Relaxed structures from a DFT study of the As vacancy at the intrinsic stacking fault on (111) in GaAs (F-43m)

They can include metastable forms, forms that only their symmetry keeps from distorting, and reference structures, such as a clean host or a free molecule. Many lattices were held, and may come from another functional. Learned potentials proposed many of the starting structures, and made any amorphous part.

A periodic cell with the fault and a point defect at one site (95 As and 96 Ga atoms, charge +1), relaxed in r2SCAN:
191
Lattice="12.0318 -6.9465 0 0 13.8931 0 0 0 26.2312" pbc="T T T"
As 6.017 -3.47 2.438
As 10.025 -3.468 2.433
As 0 0.002 2.437
As 4.012 0.002 2.439
As 8.019 0.004 2.434
As 2.007 3.479 2.434
As 6.015 3.477 2.438
As 10.024 3.473 2.44
As 8.02 6.949 2.438
As 0 6.952 2.438
As 4.013 6.95 2.434
As 2.008 10.42 2.441
Ga 8.022 -4.628 3.248
Ga 2.006 -1.156 3.247
Ga 10.025 -1.151 3.248
Ga 0 2.321 3.239
Ga 4.01 2.319 3.249
Ga 2.008 5.795 3.248
Ga 10.026 5.791 3.247
Ga 6.018 -1.155 3.253
Ga 8.017 2.316 3.256
Ga 6.015 5.792 3.253
Ga 0 9.268 3.253
Ga 4.016 9.263 3.256
As 8.014 -4.622 5.711
As 2.01 -1.155 5.712
As 6.018 -1.155 5.715
As 10.023 -1.15 5.706
As 0 2.329 5.702
As 4.017 2.325 5.712
As 8.012 2.316 5.718
As 2.007 5.797 5.706
As 6.012 5.792 5.714
As 10.021 5.791 5.712
As 0 9.26 5.719
As 4.019 9.263 5.718
Ga 10.025 -5.778 6.495
Ga 4.018 -2.315 6.527
Ga 8.025 -2.308 6.533
Ga 2.006 1.169 6.496
Ga 6.01 1.155 6.544
Ga 10.018 1.162 6.529
Ga 0 4.647 6.515
Ga 4.006 4.639 6.534
Ga 8.013 4.632 6.527
Ga 2.013 8.109 6.529
Ga 6.022 8.101 6.544
Ga 0 11.583 6.505
As 9.979 -5.746 8.982
As 4.024 -2.315 8.986
As 8.024 -2.309 8.99
As 2.05 1.2 8.982
As 5.997 1.153 9.005
As 10.018 1.156 8.987
As 4.006 4.638 8.991
As 8.005 4.632 8.986
As 12.031 4.607 9.003
As -0.001 4.655 8.968
As 2.012 8.103 8.987
As 6.032 8.1 9.005
Ga 12.03 -6.91 9.427
Ga 6.028 -3.475 9.82
Ga 10.044 -3.425 9.833
Ga 8.009 0.002 9.823
Ga 1.987 3.522 9.833
Ga 6.002 3.471 9.82
Ga 9.997 3.467 9.797
Ga 4.022 6.95 9.823
Ga -0.001 6.963 9.811
Ga 2.033 10.414 9.797
Ga 4.009 -0.023 9.862
Ga 8.021 6.924 9.862
As 6.014 -3.465 12.282
As 10.067 -3.496 12.285
As 3.804 0.049 12.312
As 7.967 -0.013 12.288
As 1.964 3.451 12.285
As 6.017 3.482 12.282
As 9.983 3.48 12.267
As 4.065 6.937 12.288
As 0 6.985 12.275
As 8.228 6.996 12.312
As 2.046 10.427 12.267
Ga 10.485 -5.842 13.064
Ga 4.023 -2.262 13.122
Ga 8.035 -2.346 13.116
Ga 1.547 1.106 13.064
Ga 9.993 1.139 13.119
Ga 5.915 1.159 13.109
Ga 3.996 4.602 13.115
Ga 0 4.676 13.086
Ga 8.007 4.684 13.122
Ga 2.039 8.088 13.12
Ga 6.116 8.106 13.11
Ga 12.03 4.294 13.251
As 10.064 -5.794 15.533
As 1.968 1.153 15.533
As 4.021 -2.319 15.579
As 8.033 -2.33 15.574
As 5.997 1.15 15.569
As 10.018 1.153 15.578
As 0 4.647 15.555
As 4 4.618 15.574
As 8.011 4.627 15.579
As 2.015 8.1 15.578
As 6.036 8.097 15.57
As 0 11.588 15.634
Ga 6.029 -3.482 16.398
Ga 10.05 -3.481 16.383
Ga 3.985 -0.001 16.378
Ga 8.008 -0.011 16.389
Ga 1.984 3.466 16.382
Ga 6.004 3.464 16.397
Ga 10.002 3.462 16.41
Ga 0.001 6.948 16.398
Ga 4.025 6.936 16.389
Ga 8.048 6.946 16.379
Ga 2.032 10.409 16.41
Ga 0.001 0.052 16.459
As 10.034 -3.48 18.838
As 4 0.003 18.836
As 8.018 -0.006 18.842
As 2 3.467 18.838
As 6.015 3.469 18.847
As 0.001 6.946 18.847
As 4.016 6.941 18.842
As 8.033 6.949 18.836
As 6.019 10.416 18.848
As 10.024 3.469 18.858
As 2.01 10.415 18.858
As 0.001 13.879 18.891
Ga 8.028 -4.631 19.663
Ga 2.016 -1.164 19.682
Ga 6.009 -1.159 19.657
Ga 10.027 -1.163 19.659
Ga 0.001 2.315 19.676
Ga 4.006 2.315 19.662
Ga 8.016 2.307 19.667
Ga 2.007 5.783 19.658
Ga 6.025 5.788 19.657
Ga 10.018 5.783 19.682
Ga 0.001 9.258 19.67
Ga 4.018 9.253 19.668
As 8.024 -4.631 22.118
As 2.009 -1.161 22.133
As 6.013 -1.158 22.114
As 10.027 -1.159 22.115
As 0.001 2.315 22.129
As 4.009 2.315 22.117
As 8.02 2.312 22.121
As 2.006 5.787 22.115
As 6.02 5.788 22.114
As 10.024 5.785 22.133
As 0.001 9.261 22.123
As 4.013 9.259 22.122
Ga 10.026 -5.789 22.941
Ga 4.015 -2.319 22.942
Ga 8.021 -2.314 22.932
Ga 2.007 1.158 22.942
Ga 6.014 1.156 22.936
Ga 10.027 1.156 22.936
Ga 0.001 4.633 22.938
Ga 4.013 4.632 22.932
Ga 8.019 4.627 22.942
Ga 2.007 8.102 22.936
Ga 6.02 8.103 22.936
Ga 0.001 11.576 22.943
As 10.026 -5.788 25.397
As 4.013 -2.316 25.398
As 8.02 -2.313 25.39
As 2.006 1.159 25.397
As 6.015 1.159 25.393
As 10.026 1.158 25.393
As 0.001 4.635 25.395
As 4.012 4.633 25.39
As 8.02 4.63 25.398
As 2.006 8.104 25.393
As 6.018 8.105 25.392
As 0.001 11.577 25.399
Ga 6.019 -3.473 26.21
Ga 10.026 -3.47 26.206
Ga 0.001 0.001 26.209
Ga 4.012 0 26.211
Ga 8.02 0.002 26.207
Ga 2.007 3.476 26.207
Ga 6.014 3.474 26.21
Ga 10.026 3.473 26.212
Ga 4.013 6.948 26.207
Ga 8.022 6.947 26.211
Ga 0.001 6.95 26.21
Ga 2.007 10.419 26.212

A periodic cell with the fault and a point defect at one site (95 As and 96 Ga atoms, charge +1), relaxed in r2SCAN:
191
Lattice="12.0318 -6.9465 0 0 13.8931 0 0 0 26.2312" pbc="T T T"
As 6.02 -3.472 2.441
As 10.026 -3.47 2.432
As 0.001 0.002 2.436
As 4.011 0.001 2.436
As 8.022 0.001 2.439
As 2.005 3.475 2.436
As 6.016 3.475 2.435
As 10.026 3.476 2.441
As 4.01 6.95 2.439
As 8.022 6.948 2.441
As 0.002 6.952 2.441
As 2.006 10.42 2.432
Ga 8.027 -4.63 3.261
Ga 2.006 -1.157 3.253
Ga 6.017 -1.156 3.256
Ga 10.031 -1.156 3.258
Ga -0.001 2.318 3.253
Ga 4.012 2.318 3.255
Ga 8.02 2.317 3.257
Ga 2.006 5.79 3.257
Ga 6.015 5.79 3.257
Ga 10.03 5.792 3.257
Ga 0.002 9.269 3.261
Ga 4.013 9.267 3.258
As 8.036 -4.633 5.721
As 2.011 -1.155 5.713
As 6.021 -1.156 5.714
As 10.038 -1.157 5.717
As 0.006 2.319 5.713
As 4.015 2.318 5.714
As 8.022 2.316 5.715
As 2.01 5.792 5.714
As 6.017 5.789 5.716
As 10.033 5.793 5.716
As 0.006 9.275 5.721
As 4.017 9.271 5.717
Ga 10.044 -5.791 6.547
Ga 4.017 -2.305 6.541
Ga 8.029 -2.313 6.526
Ga 2.011 1.16 6.524
Ga 6.016 1.157 6.537
Ga 10.033 1.162 6.525
Ga 0.013 4.63 6.541
Ga 4.01 4.631 6.537
Ga 8.027 4.634 6.524
Ga 2.012 8.109 6.526
Ga 6.023 8.108 6.525
Ga 0.007 11.594 6.547
As 10.057 -5.795 9.014
As 4.017 -2.298 9.005
As 8.031 -2.313 8.981
As 2.018 1.162 8.987
As 6.017 1.157 8.999
As 10.038 1.162 8.981
As 0.02 4.624 9.005
As 4.012 4.628 8.999
As 8.033 4.636 8.979
As 2.014 8.108 8.981
As 6.028 8.108 8.981
As 0.012 11.603 9.014
Ga 6.024 -3.468 9.8
Ga 10.034 -3.471 9.804
Ga 4.002 0.021 9.847
Ga 8.033 0.004 9.797
Ga 2.021 3.451 9.849
Ga 6.031 3.48 9.797
Ga 10.039 3.479 9.8
Ga 0.011 6.947 9.799
Ga 4.022 6.951 9.797
Ga 8.035 6.951 9.8
Ga 2.013 10.421 9.804
Ga 0.046 0.024 9.881
As 6.027 -3.465 12.27
As 10.038 -3.475 12.274
As 3.981 0.038 12.344
As 8.042 0.003 12.266
As 2.027 3.422 12.346
As 6.029 3.478 12.263
As 10.037 3.482 12.271
As 0.015 6.947 12.27
As 8.037 6.947 12.271
As 4.026 6.959 12.266
As 2.012 10.426 12.273
As 0.114 0.062 12.394
Ga 10.056 -5.802 13.067
Ga 4.018 -2.302 13.076
Ga 8.034 -2.313 13.086
Ga 6.034 1.157 13.069
Ga 10.043 1.162 13.086
Ga 0.019 4.626 13.075
Ga 4.022 4.642 13.069
Ga 8.027 4.631 13.087
Ga 2.016 8.109 13.086
Ga 6.031 8.112 13.086
Ga 0.006 11.605 13.068
Ga 2.094 1.203 13.546
As 9.995 -5.757 15.544
As 3.98 -2.292 15.542
As 6.016 1.183 15.537
As 0.005 4.592 15.542
As 4.036 4.618 15.536
As 0.013 11.531 15.544
As 8.017 -2.317 15.557
As 10.025 1.135 15.556
As 8.026 4.632 15.559
As 2.003 8.099 15.557
As 5.997 8.113 15.556
Ga 3.987 0.047 16.291
Ga 2.036 3.44 16.299
Ga 6.007 -3.455 16.393
Ga 10.022 -3.455 16.412
Ga 8.009 -0.012 16.395
Ga 10.007 3.448 16.4
Ga 6.029 3.479 16.398
Ga 0.012 6.93 16.393
Ga 3.996 6.941 16.395
Ga 7.991 6.941 16.4
Ga 2.021 10.405 16.412
Ga 11.748 6.781 16.485
As 3.964 0.022 18.766
As 8.007 0.002 18.84
As 12.02 -0.013 18.839
As 2.001 3.423 18.771
As 6.01 3.47 18.846
As 10.02 3.461 18.848
As 4.005 6.934 18.841
As 8.007 6.947 18.847
As 5.998 10.417 18.838
As 10.008 -3.47 18.853
As 0.003 0.002 18.871
As 1.999 10.403 18.853
Ga 5.99 -1.152 19.624
Ga 1.997 5.767 19.626
Ga 12.019 -4.611 19.66
Ga 10.012 -1.156 19.673
Ga 4.004 2.311 19.655
Ga 8.009 2.312 19.674
Ga 12.024 2.302 19.672
Ga 6.006 5.78 19.673
Ga 9.996 5.771 19.673
Ga 4.004 9.249 19.673
Ga 8.005 9.263 19.672
Ga 2.017 12.716 19.659
As 12.028 -4.632 22.112
As 5.992 -1.151 22.089
As 10.016 -1.157 22.122
As 4.002 2.312 22.108
As 8.015 2.313 22.123
As 12.025 2.308 22.121
As 1.998 5.768 22.09
As 6.009 5.787 22.123
As 10.022 5.788 22.122
As 4.005 9.255 22.122
As 8.009 9.263 22.121
As 2.001 12.736 22.111
Ga 10.02 -5.785 22.936
Ga 8.003 -2.309 22.926
Ga 12.024 -2.317 22.937
Ga 2.001 1.157 22.937
Ga 6.006 1.156 22.935
Ga 10.019 1.157 22.947
Ga 4.003 4.626 22.935
Ga 8.013 4.628 22.943
Ga 12.03 4.626 22.936
Ga 2 8.089 22.927
Ga 6.01 8.102 22.947
Ga 4.005 11.575 22.937
As 10.023 -5.788 25.39
As 8.01 -2.311 25.384
As 12.028 -2.314 25.391
As 2.001 1.158 25.39
As 6.01 1.157 25.389
As 10.022 1.158 25.399
As 4.005 4.63 25.389
As 8.019 4.632 25.396
As 12.029 4.631 25.39
As 2.002 8.097 25.384
As 6.012 8.104 25.399
As 4.008 11.577 25.391
Ga 12.029 -6.946 26.212
Ga 6.013 -3.472 26.216
Ga 10.02 -3.47 26.205
Ga 4.007 0 26.212
Ga 8.016 0.001 26.214
Ga 12.029 0.001 26.216
Ga 2.001 3.474 26.212
Ga 6.012 3.474 26.21
Ga 10.025 3.474 26.216
Ga 4.007 6.945 26.214
Ga 8.019 6.948 26.216
Ga 2.003 10.416 26.206

A periodic cell with the fault and a point defect at one site (95 As and 96 Ga atoms, charge +1), relaxed in r2SCAN:
191
Lattice="12.0318 -6.9465 0 0 13.8931 0 0 0 26.2312" pbc="T T T"
As 10.011 -3.464 2.439
As 4.009 0.001 2.426
As 8.021 0.005 2.434
As 12.026 0.012 2.446
As 1.998 3.484 2.434
As 6.016 3.48 2.44
As 10.019 3.476 2.44
As 8.007 6.945 2.445
As 12.019 6.947 2.433
As 4.004 6.952 2.44
As 2 10.416 2.44
As 6.012 10.418 2.433
Ga 12.022 -4.625 3.22
Ga 2 -1.155 3.22
Ga 6.018 -1.159 3.231
Ga 4.006 2.319 3.22
Ga 10.025 -1.149 3.261
Ga 8.018 2.315 3.259
Ga 12.022 2.328 3.269
Ga 1.999 5.801 3.257
Ga 6 5.791 3.27
Ga 10.014 5.789 3.257
Ga 4.01 9.266 3.258
Ga 8.013 9.259 3.261
As 11.976 -4.599 5.707
As 6.03 -1.166 5.69
As 10.023 -1.15 5.721
As 4.038 2.341 5.712
As 8.017 2.32 5.72
As 12.025 2.336 5.732
As 2 5.799 5.715
As 5.994 5.784 5.732
As 10.015 5.788 5.714
As 4.005 9.262 5.719
As 8.012 9.26 5.72
As 1.997 12.697 5.712
Ga 1.987 1.167 6.146
Ga 4.041 -2.311 6.512
Ga 8.027 -2.32 6.536
Ga 6.027 1.129 6.513
Ga 10.026 1.165 6.547
Ga 8.008 4.638 6.54
Ga 1.993 8.113 6.54
Ga 6.009 8.101 6.546
Ga 3.986 4.65 6.585
Ga 12.003 4.643 6.585
Ga 0.001 4.664 6.557
Ga 9.999 8.088 6.558
As 10.073 -5.771 8.999
As 7.991 -2.298 8.985
As 6.034 1.192 8.972
As 10.066 1.198 8.999
As 3.862 4.475 9.024
As 0.007 4.583 8.999
As 8.015 4.633 8.99
As 2.001 8.109 8.99
As 5.997 8.051 8.999
As 3.99 11.546 8.971
As 0.061 11.786 9.023
Ga 9.993 -3.454 9.787
Ga 8.057 0.017 9.826
Ga 0.284 0.381 9.779
Ga 1.821 3.046 9.781
Ga 5.978 3.508 9.821
Ga 10.078 3.562 9.818
Ga 0.021 6.919 9.823
Ga 3.959 6.859 9.819
Ga 8.055 6.943 9.823
Ga 1.955 10.437 9.82
Ga 6.017 10.381 9.826
Ga 4.308 -0.172 9.964
As 0.023 0.027 12.243
As 1.992 3.439 12.245
As 10.015 -3.467 12.259
As 4 0.006 12.342
As 8.03 0.003 12.284
As 6.024 3.479 12.281
As 10.041 3.485 12.278
As 0.007 6.93 12.281
As 4.008 6.927 12.278
As 8.039 6.949 12.281
As 2.004 10.409 12.28
As 6.017 10.411 12.284
Ga 10.044 -5.775 13.096
Ga 8.023 -2.317 13.112
Ga 12.026 -2.338 13.096
Ga 6.039 1.173 13.12
Ga 10.043 1.162 13.103
Ga 4.001 4.609 13.092
Ga 8.033 4.636 13.109
Ga 2.006 8.09 13.109
Ga 6.02 8.088 13.102
Ga 4.008 11.549 13.119
Ga 0.014 11.596 13.09
Ga 1.958 1.183 13.174
As 10.035 -5.788 15.564
As 8.024 -2.316 15.574
As 2.016 1.153 15.616
As 6.023 1.158 15.58
As 10.034 1.16 15.567
As 0.004 4.625 15.564
As 4.004 4.623 15.561
As 8.023 4.63 15.572
As 2.008 8.104 15.571
As 6.019 8.098 15.567
As 0.004 11.588 15.56
As 4.015 11.573 15.579
Ga 10.031 -3.475 16.391
Ga 4.026 -0.008 16.409
Ga 8.032 0 16.393
Ga 2.006 3.477 16.406
Ga 6.014 3.477 16.392
Ga 10.033 3.477 16.386
Ga 0.004 6.942 16.388
Ga 4.012 6.941 16.386
Ga 8.028 6.947 16.387
Ga 12.03 6.946 16.405
Ga 2.002 10.421 16.39
Ga 6.022 10.413 16.393
As 10.026 -3.473 18.845
As 8.024 0 18.846
As 6.015 3.475 18.845
As 10.029 3.475 18.841
As 0 6.945 18.843
As 4.01 6.944 18.841
As 8.023 6.947 18.842
As 2.004 10.419 18.844
As 6.017 10.418 18.846
As 4.015 -0.002 18.857
As 2.004 3.476 18.856
As 12.029 6.946 18.855
Ga 8.022 -4.632 19.662
Ga 12.029 -4.63 19.667
Ga 6.021 -1.16 19.666
Ga 10.028 -1.158 19.662
Ga 4.012 2.318 19.665
Ga 8.023 2.318 19.659
Ga 2.005 5.792 19.666
Ga 6.017 5.791 19.661
Ga 10.024 5.788 19.666
Ga -0.001 9.26 19.66
Ga 4.01 9.26 19.658
Ga 2.004 12.734 19.664
As 8.019 -4.631 22.119
As 12.027 -4.629 22.124
As 2.003 -1.157 22.121
As 6.016 -1.158 22.122
As 10.024 -1.156 22.119
As 4.009 2.317 22.121
As 8.021 2.318 22.117
As 12.03 2.316 22.117
As 2.003 5.792 22.123
As 6.014 5.79 22.118
As 10.023 5.789 22.123
As 4.008 9.261 22.116
Ga 8.021 -2.315 22.936
Ga 12.029 -2.312 22.937
Ga 2.002 1.159 22.932
Ga 6.016 1.16 22.932
Ga 10.025 1.159 22.933
Ga 4.01 4.634 22.935
Ga 8.018 4.632 22.937
Ga 12.029 4.631 22.934
Ga 2.003 8.107 22.937
Ga 6.013 8.105 22.933
Ga 10.022 8.105 22.938
Ga 4.009 11.577 22.932
As 8.017 -2.313 25.394
As 12.026 -2.31 25.397
As 2 1.161 25.391
As 6.014 1.161 25.391
As 10.024 1.161 25.392
As 4.007 4.635 25.394
As 8.017 4.633 25.396
As 12.026 4.632 25.394
As 2.001 8.107 25.397
As 6.011 8.105 25.392
As 10.018 8.106 25.397
As 4.007 11.578 25.391
Ga 10.022 -3.471 26.208
Ga 4.007 0.002 26.194
Ga 8.021 0.004 26.206
Ga 12.027 0.006 26.215
Ga 2.001 3.478 26.202
Ga 6.011 3.475 26.206
Ga 10.021 3.474 26.211
Ga 8.013 6.947 26.215
Ga 12.026 6.948 26.201
Ga 4.007 6.951 26.211
Ga 2.001 10.424 26.207
Ga 6.013 10.419 26.205

A periodic cell with the fault and a point defect at one site (95 As and 96 Ga atoms, charge +1), relaxed in r2SCAN:
191
Lattice="12.0318 -6.9465 0 0 13.8931 0 0 0 26.2312" pbc="T T T"
Ga 0.217 -0.123 0.411
As 6.006 -3.466 2.424
As 9.983 -3.455 2.419
As 3.951 -0.002 2.406
As 7.985 -0.003 2.425
As 12.021 0.01 2.427
As 10.031 3.428 2.411
As 2.05 3.494 2.411
As 6.004 3.479 2.427
As 3.995 6.982 2.425
As 7.984 6.976 2.419
As 1.979 10.477 2.405
Ga 1.688 -0.972 2.871
Ga 7.992 -4.613 3.296
Ga 5.961 -1.157 3.253
Ga 10.005 -1.116 3.27
Ga 4.024 2.286 3.263
Ga 7.986 2.304 3.266
Ga 1.998 5.827 3.266
Ga 5.968 5.788 3.269
Ga 0.033 9.268 3.263
Ga 3.982 9.312 3.253
Ga 0.004 2.701 3.385
Ga 9.69 5.593 3.388
As 1.912 -1.102 5.473
As 7.977 -4.605 5.731
As 5.978 -1.138 5.7
As 9.997 -1.139 5.717
As 3.993 2.325 5.711
As 8.002 2.324 5.716
As 12.016 2.328 5.71
As 1.989 5.803 5.716
As 5.986 5.806 5.717
As 3.975 9.287 5.7
As 12.015 -4.631 5.754
As 10.018 5.804 5.755
Ga 3.92 -2.262 6.434
Ga 9.97 -5.755 6.541
Ga 7.983 -2.285 6.541
Ga 12.009 -2.271 6.549
Ga 2.008 1.12 6.505
Ga 5.992 1.169 6.538
Ga 10.013 1.178 6.542
Ga 3.987 4.635 6.542
Ga 7.972 4.631 6.55
Ga 1.985 8.121 6.538
Ga 5.971 8.124 6.541
Ga 0.035 11.597 6.504
As 3.965 -2.289 8.916
As 10.014 -5.781 8.987
As 7.999 -2.301 8.986
As 12.015 -2.308 8.994
As 1.991 1.156 8.961
As 6.001 1.165 8.987
As 10.014 1.167 8.989
As 3.996 4.638 8.989
As 8.007 4.643 8.994
As 12.026 4.645 8.961
As 1.992 8.115 8.987
As 5.993 8.117 8.986
Ga 12.026 -6.942 9.806
Ga 10.004 -3.464 9.813
Ga 5.975 -3.449 9.779
Ga 3.993 0.002 9.803
Ga 8.007 0.013 9.817
Ga 12.022 0.013 9.815
Ga 1.994 3.471 9.802
Ga 6 3.477 9.816
Ga 10.024 3.486 9.802
Ga 3.993 6.954 9.817
Ga 8.003 6.962 9.813
Ga 1.995 10.436 9.803
As 12.026 -6.943 12.271
As 6 -3.464 12.253
As 10.018 -3.47 12.276
As 4.004 0 12.27
As 8.017 0.006 12.279
As 12.027 0.002 12.278
As 1.998 3.471 12.269
As 6.012 3.477 12.279
As 10.025 3.481 12.269
As 4.004 6.948 12.279
As 8.014 6.952 12.276
As 2.002 10.426 12.27
Ga 10.022 -5.787 13.102
Ga 4.006 -2.313 13.108
Ga 8.008 -2.314 13.096
Ga 12.027 -2.315 13.105
Ga 2.001 1.157 13.101
Ga 6.008 1.159 13.102
Ga 10.023 1.164 13.103
Ga 4.003 4.63 13.103
Ga 8.018 4.635 13.105
Ga 12.03 4.635 13.102
Ga 2 8.11 13.102
Ga 6.008 8.115 13.097
As 10.033 -5.791 15.569
As 4.021 -2.321 15.577
As 8.025 -2.32 15.566
As 2.011 1.153 15.568
As 6.019 1.155 15.569
As 10.031 1.159 15.57
As 0.004 4.629 15.573
As 4.013 4.627 15.57
As 8.025 4.629 15.573
As 2.01 8.104 15.568
As 6.022 8.104 15.566
As 0.008 11.576 15.569
Ga 6.03 -3.48 16.403
Ga 10.031 -3.477 16.391
Ga 0.006 -0.003 16.392
Ga 4.017 -0.004 16.392
Ga 8.027 -0.003 16.385
Ga 2.009 3.467 16.392
Ga 6.019 3.47 16.392
Ga 10.035 3.475 16.392
Ga 0.006 6.948 16.392
Ga 4.017 6.945 16.385
Ga 8.028 6.946 16.391
Ga 2.013 10.418 16.392
As 0.015 -0.008 18.849
As 4.026 -0.011 18.85
As 8.035 -0.008 18.841
As 2.017 3.46 18.85
As 6.024 3.463 18.85
As 10.044 3.471 18.85
As 0.014 6.945 18.85
As 4.025 6.939 18.841
As 2.023 10.412 18.85
As 6.047 -3.491 18.864
As 10.042 -3.482 18.851
As 8.037 6.938 18.852
Ga 8.058 -4.652 19.699
Ga 2.021 -1.166 19.666
Ga 6.035 -1.17 19.662
Ga 10.042 -1.164 19.659
Ga 0.012 2.303 19.672
Ga 4.02 2.301 19.673
Ga 8.038 2.309 19.654
Ga 2.02 5.778 19.654
Ga 6.03 5.779 19.659
Ga 10.044 5.785 19.672
Ga 0.018 9.262 19.673
Ga 4.032 9.253 19.663
As 2.03 -1.171 22.127
As 6.042 -1.176 22.12
As 10.046 -1.167 22.118
As 0.022 2.3 22.139
As 4.021 2.293 22.139
As 8.045 2.306 22.11
As 2.026 5.773 22.11
As 6.035 5.778 22.118
As 10.052 5.779 22.14
As 4.04 9.25 22.12
As 0.025 9.265 22.139
As 8.086 -4.668 22.176
Ga 4.037 -2.329 22.942
Ga 8.048 -2.335 22.937
Ga 6.045 1.144 22.921
Ga 10.051 1.149 22.928
Ga 0.02 4.622 22.929
Ga 4.031 4.616 22.928
Ga 8.04 4.619 22.929
Ga 2.032 8.087 22.921
Ga 6.047 8.093 22.937
Ga 10.106 -5.833 23.043
Ga 2.01 1.131 22.965
Ga 0.027 11.589 22.965
As 4.023 -2.322 25.396
As 8.053 -2.343 25.396
As 2.019 1.118 25.442
As 6.067 1.145 25.375
As 10.057 1.149 25.389
As 0.015 4.62 25.389
As 4.033 4.611 25.389
As 8.038 4.624 25.389
As 2.042 8.068 25.375
As 6.057 8.091 25.396
As 0.041 11.588 25.442
As 10.202 -5.89 25.558
Ga 6.029 -3.479 26.193
Ga 10.061 -3.524 26.183
Ga 4.066 0.014 26.193
Ga 8.059 -0.018 26.198
Ga 2.019 3.452 26.173
Ga 6.038 3.455 26.197
Ga 10.052 3.475 26.172
Ga 0.028 6.937 26.197
Ga 4.046 6.926 26.198
Ga 8.083 6.943 26.183
Ga 2.022 10.367 26.193
